Relaxed structures from a DFT study of these cases:
- the reaction Ba* + 2 F* + 2 PEt3(g) → Ba vacancy + BaF2(PEt3)2(g) at a top Ba atom (originally bonded to 7 F) on BaF2(111)
- the reaction Ba* + 2 F* → Ba vacancy + BaF2(g) at a top Ba atom (originally bonded to 7 F) on BaF2(111)
- a top Ba atom (originally bonded to 7 F) carrying 1 PEt3 on BaF2(111)
- the etch reaction BaF2(s) + 2 PEt3(g) → BaF2(PEt3)2(g) of bulk BaF2 (Fm-3m)

They can include metastable forms and reference structures, such as a clean host or a free molecule. Learned potentials proposed many of the starting structures, and made any amorphous part.

A slab (Ba27C6F54H15P), relaxed in r2SCAN+rVV10 with the first 18 atoms held:
103
Lattice="13.0726 0 0 6.5363 11.3212 0 0 0 27.5" pbc="T T F"
F 0 -0.001 6
F 4.357 -0.001 6
F 8.715 -0.001 6
F 2.179 3.773 6
F 6.536 3.773 6.001
F 10.894 3.773 6.001
F 4.357 7.547 6.001
F 8.715 7.547 6.001
F 13.072 7.547 6
Ba 4.357 2.515 6.801
Ba 8.715 2.515 6.802
Ba 13.072 2.515 6.801
Ba 6.536 6.289 6.801
Ba 10.893 6.289 6.801
Ba 15.251 6.289 6.801
Ba 8.715 10.063 6.801
Ba 13.072 10.063 6.801
Ba 17.43 10.063 6.801
F 2.179 1.257 7.706
F 6.535 1.256 7.701
F 10.894 1.258 7.705
F 4.357 5.032 7.709
F 8.716 5.031 7.705
F 13.072 5.031 7.708
F 6.536 8.805 7.709
F 10.893 8.805 7.707
F 15.251 8.804 7.71
F 4.355 2.517 9.435
F 8.713 2.515 9.435
F 13.073 2.517 9.436
F 6.539 6.288 9.437
F 10.895 6.29 9.436
F 15.25 6.288 9.438
F 8.716 10.063 9.438
F 13.072 10.059 9.436
F 17.43 10.064 9.437
Ba 2.18 1.26 10.345
Ba 6.529 1.254 10.335
Ba 10.893 1.26 10.344
Ba 8.717 5.031 10.346
Ba 13.073 5.032 10.35
Ba 10.894 8.804 10.348
Ba 4.357 5.039 10.354
Ba 6.534 8.803 10.353
Ba 15.256 8.799 10.355
F 8.709 0.002 11.246
F 6.536 3.768 11.248
F 0.003 0.004 11.253
F 2.177 3.773 11.265
F 10.899 3.776 11.259
F 4.363 7.549 11.26
F 8.719 7.546 11.259
F 13.069 7.545 11.266
F 10.888 11.318 11.262
F 6.514 1.246 12.974
F 2.183 1.259 12.993
F 10.893 1.279 12.981
F 4.35 5.024 12.996
F 8.732 5.02 12.984
F 13.075 5.032 12.998
F 6.556 8.813 12.997
F 10.891 8.808 12.996
F 15.236 8.794 12.996
Ba 8.691 0.003 13.867
Ba 13.077 0.01 13.877
Ba 2.183 3.782 13.9
Ba 6.536 3.754 13.873
Ba 10.896 3.772 13.899
Ba 8.721 7.544 13.892
Ba 13.075 7.547 13.903
Ba 4.374 7.552 13.938
Ba 10.886 11.317 13.901
F 6.569 6.231 14.63
F 17.395 10.115 14.583
F 4.356 2.508 14.713
F 8.713 2.508 14.707
F 13.079 2.516 14.719
F 10.893 6.289 14.716
F 15.245 6.291 14.742
F 13.064 10.064 14.716
F 8.709 10.062 14.754
H 18.022 11.249 16.406
H 7.689 6.517 16.643
H 15.515 8.509 16.827
H 7.209 9.991 16.763
P 5.433 8.42 17.222
H 16.008 10.158 17.197
H 12.724 0.839 17.294
C 18.621 11.275 17.319
H 8.398 7.937 17.441
C 6.378 10.001 17.477
C 7.835 7.014 17.604
C 15.818 9.179 17.637
H 11.391 0.078 18.152
H 8.448 6.367 18.234
C 6.478 7.29 18.247
H 14.974 9.276 18.324
H 5.923 6.354 18.355
C 17.054 8.636 18.353
H 6.829 9.975 18.476
H 16.836 7.642 18.755
H 17.329 9.265 19.206
H 6.597 7.715 19.25

A slab (Ba27C6F54H15P), relaxed in r2SCAN+rVV10 with the first 18 atoms held:
103
Lattice="13.0726 0 0 6.5363 11.3212 0 0 0 27.5" pbc="T T F"
F 0 -0.001 6
F 4.357 -0.001 6
F 8.715 -0.001 6
F 2.179 3.773 6
F 6.536 3.773 6.001
F 10.894 3.773 6.001
F 4.357 7.547 6.001
F 8.715 7.547 6.001
F 13.072 7.547 6
Ba 4.357 2.515 6.801
Ba 8.715 2.515 6.802
Ba 13.072 2.515 6.801
Ba 6.536 6.289 6.801
Ba 10.893 6.289 6.801
Ba 15.251 6.289 6.801
Ba 8.715 10.063 6.801
Ba 13.072 10.063 6.801
Ba 17.43 10.063 6.801
F 2.179 1.257 7.704
F 6.536 1.257 7.704
F 10.894 1.258 7.704
F 4.358 5.031 7.71
F 8.716 5.03 7.706
F 13.072 5.031 7.706
F 6.536 8.805 7.709
F 10.894 8.805 7.706
F 15.251 8.805 7.71
F 4.358 2.517 9.437
F 8.715 2.515 9.436
F 13.075 2.516 9.435
F 6.54 6.288 9.437
F 10.895 6.289 9.436
F 15.25 6.288 9.437
F 8.716 10.061 9.437
F 13.074 10.061 9.437
F 17.431 10.066 9.436
Ba 2.18 1.255 10.342
Ba 6.536 1.256 10.342
Ba 10.895 1.259 10.344
Ba 8.717 5.031 10.346
Ba 13.074 5.031 10.346
Ba 10.896 8.803 10.346
Ba 4.36 5.038 10.354
Ba 6.533 8.803 10.352
Ba 15.257 8.802 10.354
F 4.358 7.549 11.25
F 0.002 0.001 11.256
F 8.716 0.001 11.254
F 2.182 3.772 11.256
F 6.538 3.771 11.257
F 10.896 3.775 11.256
F 8.718 7.546 11.26
F 13.074 7.545 11.263
F 10.895 11.319 11.257
F 2.184 1.252 12.984
F 6.532 1.257 12.985
F 10.897 1.272 12.982
F 4.364 5.03 13.005
F 8.723 5.025 12.987
F 13.072 5.028 12.988
F 6.544 8.809 12.996
F 10.899 8.803 12.99
F 15.247 8.803 13.004
Ba 0.002 0.002 13.89
Ba 8.717 0.006 13.885
Ba 2.184 3.764 13.883
Ba 6.54 3.765 13.887
Ba 10.897 3.774 13.893
Ba 8.72 7.547 13.891
Ba 13.075 7.543 13.898
Ba 17.435 7.562 13.936
Ba 10.895 11.316 13.89
F 4.356 2.502 14.713
F 8.716 2.515 14.71
F 13.078 2.517 14.711
F 6.572 6.276 14.701
F 10.898 6.288 14.713
F 15.229 6.252 14.712
F 8.72 10.063 14.709
F 13.074 10.068 14.706
F 17.426 10.115 14.678
H 5.392 5.095 16.386
H 14.671 8.801 16.43
H 15.952 5.409 16.968
H 14.195 7.224 17.066
H 4.628 3.696 17.165
C 4.915 4.74 17.304
C 14.491 8.237 17.349
P 17.17 7.405 17.388
C 3.712 5.618 17.646
H 13.652 8.708 17.864
H 5.672 4.784 18.091
H 6.352 7.217 18.16
C 15.739 8.215 18.229
H 5.673 8.775 18.545
H 16.048 9.238 18.465
C 5.47 7.7 18.59
H 3.359 5.43 18.666
H 15.528 7.717 19.181
C 5.263 7.255 20.033
H 5.08 6.181 20.098
H 17.489 7.765 20.493
H 6.146 7.474 20.637

A slab (Ba27C6F54H15P), relaxed in r2SCAN+rVV10 with the first 18 atoms held:
103
Lattice="13.0726 0 0 6.5363 11.3212 0 0 0 27.5" pbc="T T F"
F 0 -0.001 6
F 4.357 -0.001 6
F 8.715 -0.001 6
F 2.179 3.773 6
F 6.536 3.773 6.001
F 10.894 3.773 6.001
F 4.357 7.547 6.001
F 8.715 7.547 6.001
F 13.072 7.547 6
Ba 4.357 2.515 6.801
Ba 8.715 2.515 6.802
Ba 13.072 2.515 6.801
Ba 6.536 6.289 6.801
Ba 10.893 6.289 6.801
Ba 15.251 6.289 6.801
Ba 8.715 10.063 6.801
Ba 13.072 10.063 6.801
Ba 17.43 10.063 6.801
F 2.179 1.257 7.7
F 6.536 1.257 7.708
F 10.893 1.258 7.708
F 4.358 5.032 7.709
F 8.715 5.031 7.711
F 13.071 5.032 7.709
F 6.535 8.804 7.71
F 10.894 8.804 7.709
F 15.251 8.805 7.7
F 4.36 2.517 9.437
F 8.715 2.518 9.438
F 13.071 2.516 9.436
F 6.537 6.289 9.44
F 10.892 6.288 9.438
F 15.251 6.288 9.436
F 8.714 10.057 9.437
F 13.071 10.063 9.436
F 17.431 10.063 9.436
Ba 2.179 1.254 10.331
Ba 6.539 1.258 10.35
Ba 10.891 1.259 10.349
Ba 15.251 8.804 10.339
Ba 4.359 5.035 10.352
Ba 8.715 5.032 10.352
Ba 13.07 5.034 10.351
Ba 6.531 8.8 10.355
Ba 10.895 8.801 10.351
F 2.178 3.769 11.247
F 0 -0.001 11.25
F 8.716 -0.001 11.258
F 6.539 3.773 11.266
F 10.891 3.775 11.267
F 8.714 7.546 11.27
F 13.074 7.548 11.264
F 17.424 7.548 11.271
F 10.894 11.319 11.252
F 2.182 1.247 12.968
F 6.541 1.258 12.993
F 10.89 1.264 12.991
F 4.367 5.03 12.994
F 8.715 5.033 13.004
F 13.064 5.033 12.993
F 6.531 8.799 12.999
F 10.898 8.8 12.998
F 15.245 8.811 12.962
Ba 0.01 0.004 13.879
Ba 4.349 0.002 13.88
Ba 2.181 3.749 13.868
Ba 6.537 3.775 13.901
Ba 10.895 3.777 13.901
Ba 8.711 7.548 13.903
Ba 13.094 7.558 13.907
Ba 17.397 7.56 13.921
Ba 15.256 11.303 13.899
F 4.359 2.509 14.71
F 8.715 2.506 14.723
F 13.074 2.513 14.708
F 15.255 6.206 14.658
F 6.523 6.297 14.728
F 10.902 6.299 14.729
F 8.715 10.063 14.713
F 13.025 10.096 14.728
F 17.48 10.106 14.698
H 13.832 6.243 16.533
P 15.151 8.836 16.796
H 18.11 8.755 16.806
H 14.254 11.046 16.831
H 12.769 8.639 16.903
H 16.013 11.069 16.951
C 15.108 10.603 17.358
C 13.482 6.661 17.481
C 13.567 8.189 17.503
H 12.459 6.323 17.651
H 16.43 7.024 17.702
C 17.767 8.718 17.842
C 16.381 8.087 17.959
H 17.765 9.748 18.202
H 14.112 6.226 18.259
H 5.429 8.161 18.425
H 13.426 8.551 18.526
C 15.004 10.893 18.851
H 8.466 0.649 19.032
H 16.018 8.143 18.991
H 14.086 10.49 19.279
H 15.843 10.469 19.405

A slab (Ba27C6F54H15P), relaxed in r2SCAN+rVV10 with the first 18 atoms held:
103
Lattice="13.0726 0 0 6.5363 11.3212 0 0 0 27.5" pbc="T T F"
F 0 -0.001 6
F 4.357 -0.001 6
F 8.715 -0.001 6
F 2.179 3.773 6
F 6.536 3.773 6.001
F 10.894 3.773 6.001
F 4.357 7.547 6.001
F 8.715 7.547 6.001
F 13.072 7.547 6
Ba 4.357 2.515 6.801
Ba 8.715 2.515 6.802
Ba 13.072 2.515 6.801
Ba 6.536 6.289 6.801
Ba 10.893 6.289 6.801
Ba 15.251 6.289 6.801
Ba 8.715 10.063 6.801
Ba 13.072 10.063 6.801
Ba 17.43 10.063 6.801
F 2.178 1.257 7.709
F 6.535 1.257 7.699
F 10.894 1.258 7.708
F 4.357 5.032 7.711
F 8.715 5.031 7.707
F 13.073 5.031 7.71
F 6.536 8.805 7.7
F 10.893 8.804 7.707
F 15.251 8.804 7.709
F 4.353 2.518 9.437
F 8.717 2.516 9.435
F 13.073 2.517 9.438
F 6.536 6.288 9.435
F 10.896 6.287 9.437
F 15.251 6.288 9.439
F 8.716 10.064 9.435
F 13.072 10.059 9.436
F 17.429 10.063 9.436
Ba 6.533 1.258 10.331
Ba 8.717 5.032 10.349
Ba 6.535 8.805 10.339
Ba 10.893 8.801 10.349
Ba 2.174 1.257 10.352
Ba 10.897 1.257 10.351
Ba 4.356 5.037 10.355
Ba 13.073 5.03 10.352
Ba 15.254 8.8 10.353
F 8.711 0.001 11.245
F 6.536 3.772 11.249
F 2.178 3.773 11.269
F 10.897 3.774 11.266
F 8.714 7.546 11.256
F 13.071 7.544 11.266
F 4.362 7.55 11.271
F 6.536 11.318 11.264
F 10.892 11.32 11.25
F 2.173 1.255 12.996
F 6.526 1.258 12.966
F 10.898 1.263 12.992
F 4.354 5.037 12.999
F 8.723 5.028 12.989
F 13.074 5.03 13.003
F 6.545 8.807 12.961
F 10.892 8.8 12.992
F 15.246 8.796 12.992
Ba 4.364 0.003 13.88
Ba 8.693 0.009 13.87
Ba 2.181 3.776 13.904
Ba 6.536 3.759 13.879
Ba 10.896 3.77 13.902
Ba 13.075 7.545 13.901
Ba 4.386 7.568 13.922
Ba 8.698 7.55 13.897
Ba 6.535 11.296 13.908
F 4.357 2.512 14.71
F 8.713 2.514 14.707
F 13.076 2.503 14.726
F 6.55 6.221 14.692
F 10.885 6.292 14.721
F 15.264 6.296 14.726
F 8.766 10.087 14.724
F 13.066 10.063 14.707
F 17.357 10.1 14.656
H 18.108 11.292 16.553
H 5.051 6.336 16.81
H 8.986 8.54 16.81
P 6.621 8.853 16.801
H 8.139 6.997 16.923
H 7.641 11.015 16.91
C 8.184 8.011 17.337
C 12.11 0.06 17.5
C 6.855 10.546 17.513
H 12.328 1.115 17.676
H 17.5 8.644 17.745
C 5.225 6.638 17.845
C 5.377 8.151 17.978
H 6.129 6.117 18.168
H 17.957 11.049 18.278
H 4.395 6.271 18.451
H 7.245 10.483 18.534
C 8.501 7.942 18.828
H 9.444 7.417 18.993
H 5.628 8.425 19.008
H 8.6 8.935 19.267
H 7.727 7.408 19.381

A molecule (C6H15P), relaxed in r2SCAN+rVV10:
22
C6H15P
P -0.532 -0.82 -0.315
C -1.162 0.685 -1.201
C -0.662 2.056 -0.76
C -0.971 -0.403 1.436
C -0.572 -1.51 2.409
C 1.29 -0.489 -0.271
C 1.917 -0.5 -1.661
H -0.946 0.527 -2.262
H -2.252 0.632 -1.117
H 0.419 2.148 -0.878
H -1.122 2.846 -1.357
H -0.9 2.257 0.286
H -0.512 0.545 1.733
H -2.055 -0.257 1.461
H -0.889 -1.272 3.426
H 0.51 -1.652 2.429
H -1.025 -2.462 2.127
H 1.495 0.457 0.241
H 1.733 -1.28 0.34
H 1.536 0.317 -2.277
H 3.002 -0.391 -1.606
H 1.699 -1.434 -2.183

A molecule (C6H15P), relaxed in r2SCAN+rVV10:
22
C6H15P
P 0.572 -1.147 -0.215
C 0.908 -0.921 1.595
C 0.554 0.391 2.289
C 1.27 0.405 -0.978
C 0.47 1.705 -0.922
C -1.25 -0.841 -0.289
C -1.795 -1.04 -1.701
H 1.973 -1.134 1.725
H 0.386 -1.755 2.076
H 0.73 0.315 3.365
H 1.164 1.214 1.918
H -0.494 0.658 2.147
H 2.251 0.538 -0.509
H 1.483 0.158 -2.022
H 0.233 2.006 0.097
H 1.034 2.518 -1.386
H -0.472 1.616 -1.464
H -1.509 0.154 0.085
H -1.708 -1.565 0.392
H -1.59 -2.051 -2.058
H -1.335 -0.347 -2.408
H -2.874 -0.879 -1.736

A molecule (BaC12F2H30P2), relaxed in r2SCAN+rVV10:
47
BaC12F2H30P2
Ba 1.219 -0.78 2.545
F 0.806 1.17 3.627
F 3.315 -1.218 1.763
P 1.627 0.633 -0.525
C 3.101 -0.263 -1.162
C 2.753 -1.642 -1.71
C 0.67 1.026 -2.062
C 1.437 1.645 -3.226
C 2.356 2.273 -0.094
C 3.045 2.254 1.271
H 3.758 -0.379 -0.297
H 3.613 0.347 -1.913
H 3.649 -2.153 -2.068
H 2.316 -2.264 -0.926
H 2.046 -1.592 -2.541
H 0.185 0.099 -2.38
H -0.139 1.693 -1.746
H 1.92 2.579 -2.938
H 0.764 1.863 -4.057
H 2.209 0.97 -3.598
H 3.057 2.573 -0.879
H 1.539 3.002 -0.095
H 2.319 2.131 2.079
H 3.771 1.441 1.342
H 3.574 3.192 1.447
P -2.07 -0.814 1.381
C -2.213 -0.898 -0.461
C -1.388 -2.016 -1.092
C -2.657 0.906 1.71
C -1.602 1.976 1.443
C -3.563 -1.75 1.935
C -3.544 -3.231 1.574
H -3.271 -0.979 -0.732
H -1.864 0.068 -0.836
H -1.68 -2.999 -0.721
H -0.327 -1.881 -0.871
H -1.505 -2.024 -2.178
H -3.563 1.079 1.119
H -2.953 0.933 2.763
H -2.027 2.971 1.589
H -1.233 1.926 0.416
H -0.753 1.872 2.123
H -4.453 -1.267 1.516
H -3.619 -1.626 3.021
H -4.397 -3.749 2.016
H -2.635 -3.719 1.933
H -3.596 -3.379 0.495

A molecule (BaC12F2H30P2), relaxed in r2SCAN+rVV10:
47
BaC12F2H30P2
Ba -2.091 0.79 -1.331
F -2.025 0.702 -3.606
F -1.874 2.785 -0.254
P -1.751 -0.257 2.041
C -0.07 0.32 2.559
C 0.499 1.417 1.662
C -1.862 -1.866 2.942
C -1.095 -2.996 2.263
C -2.855 0.77 3.11
C -2.69 2.275 2.913
H -0.121 0.647 3.603
H 0.585 -0.557 2.537
H -0.172 2.27 1.567
H 0.655 1.035 0.649
H 1.463 1.767 2.036
H -1.511 -1.72 3.97
H -2.925 -2.116 3.005
H -1.196 -3.929 2.82
H -0.029 -2.772 2.193
H -1.463 -3.168 1.25
H -2.676 0.494 4.156
H -3.88 0.464 2.876
H -3.473 2.815 3.448
H -2.721 2.562 1.859
H -1.733 2.615 3.31
P 1.117 -0.253 -1.841
C 1.413 -1.055 -3.478
C 0.869 -0.254 -4.658
C 1.972 1.377 -2.034
C 1.004 2.509 -2.382
C 2.323 -1.164 -0.781
C 1.949 -2.629 -0.584
H 2.492 -1.23 -3.582
H 0.932 -2.036 -3.44
H 1.419 0.68 -4.785
H 0.981 -0.825 -5.582
H -0.187 -0.008 -4.523
H 2.472 1.59 -1.084
H 2.759 1.275 -2.789
H 0.385 2.261 -3.246
H 0.337 2.733 -1.544
H 1.546 3.428 -2.611
H 3.323 -1.074 -1.22
H 2.351 -0.647 0.183
H 1.985 -3.18 -1.525
H 0.938 -2.725 -0.183
H 2.633 -3.12 0.11
